Relaxed structures: P6/mmm TaB2(10-12) on Fm-3m TaN(100)

1 cell of TaB2(10-12) on 2 of TaN(100), with [1-210] along [011]; the film is strained by +0.7% and −1.2% in the plane and +0.1% along its normal. The learned potential PET-MAD placed the film on the substrate, for up to three pairs of terminations. DFT then relaxed up to 6 Å on each side of the interface, with the rest of the substrate held and the rest of the film rigid, and the same atoms of each slab alone.

The strained slab of P6/mmm TaB2(10-12) alone (16 B and 8 Ta atoms), relaxed in r2SCAN+rVV10:
24
Lattice="3.1032 0 0 0 6.2063 0 0 0 24" pbc="T T F"
Ta 1.346 1.776 6.842
B 2.897 0.077 7.031
B 1.346 5.67 7.129
Ta 2.897 4.15 8.089
B 2.897 1.802 8.537
B 1.345 2.57 8.992
Ta 1.346 0.228 9.466
B 1.345 4.09 9.912
B 2.897 4.842 10.359
Ta 2.897 2.486 10.848
B 2.897 0.133 11.307
B 1.345 0.872 11.79
Ta 1.346 4.734 12.259
B 1.345 2.374 12.712
B 2.897 3.127 13.17
Ta 2.897 0.79 13.668
B 2.896 4.645 14.105
B 1.345 5.423 14.568
Ta 1.345 3.032 14.996
B 1.345 0.718 15.666
B 2.898 1.45 16.131
Ta 2.898 5.239 16.353
B 2.9 2.996 16.937
B 1.349 3.782 17.186

The interface (16 B, 12 N and 20 Ta atoms), relaxed in r2SCAN+rVV10:
48
Lattice="3.1032 0 0 0 6.2063 0 0 0 38.4" pbc="T T F"
N 2.826 3.003 7.291
N 2.826 6.106 7.291
Ta 1.272 1.448 7.653
Ta 1.272 4.551 7.653
Ta 2.865 3.025 9.578
Ta 2.865 6.128 9.578
N 1.314 1.476 9.829
N 1.314 4.58 9.829
N 2.802 3.011 11.833
N 2.802 6.114 11.833
Ta 1.259 1.462 12.044
Ta 1.259 4.565 12.044
Ta 3.087 6.127 14.002
N 1.529 4.56 14.14
N 1.529 1.477 14.153
Ta 3.043 3.018 14.368
Ta 1.347 1.51 16.326
Ta 1.355 4.53 16.303
N 2.944 6.127 16.251
N 2.9 3.021 16.633
N 1.38 1.31 18.446
N 1.378 4.752 18.409
Ta 2.938 3.02 18.89
Ta 2.933 6.094 19.114
B 1.383 3.242 20.639
B 2.933 4.157 20.883
Ta 2.933 1.769 21.585
B 2.933 5.693 21.656
B 1.381 0.15 22.33
Ta 1.382 4.057 22.846
B 1.382 1.657 23.338
B 2.933 2.443 23.788
Ta 2.933 0.078 24.287
B 2.933 3.947 24.72
B 1.381 4.7 25.202
Ta 1.381 2.354 25.655
B 1.381 6.2 26.135
B 2.933 0.734 26.599
Ta 2.932 4.59 27.082
B 2.932 2.232 27.534
B 1.38 2.992 27.989
Ta 1.381 0.644 28.445
B 1.38 4.505 28.931
B 2.932 5.281 29.387
Ta 2.933 2.893 29.818
B 2.93 0.66 30.676
B 1.38 1.337 30.756
Ta 1.378 5.207 31.092

The strained slab of P6/mmm TaB2(10-12) alone (16 B and 8 Ta atoms), relaxed in r2SCAN+rVV10:
24
Lattice="3.1032 0 0 0 6.2063 0 0 0 24" pbc="T T F"
B 1.358 3.256 6.771
B 2.91 4.032 7.027
Ta 2.909 1.768 7.626
B 2.909 5.563 7.872
B 1.358 0.089 8.341
Ta 1.358 3.987 8.991
B 1.358 1.593 9.389
B 2.909 2.375 9.851
Ta 2.909 0.027 10.359
B 2.909 3.866 10.83
B 1.358 4.631 11.292
Ta 1.358 2.274 11.735
B 1.358 6.13 12.223
B 2.91 0.664 12.687
Ta 2.909 4.52 13.171
B 2.909 2.163 13.622
B 1.357 2.923 14.077
Ta 1.358 0.575 14.533
B 1.357 4.436 15.019
B 2.909 5.211 15.475
Ta 2.91 2.823 15.907
B 2.907 0.59 16.764
B 1.357 1.268 16.845
Ta 1.355 5.138 17.181
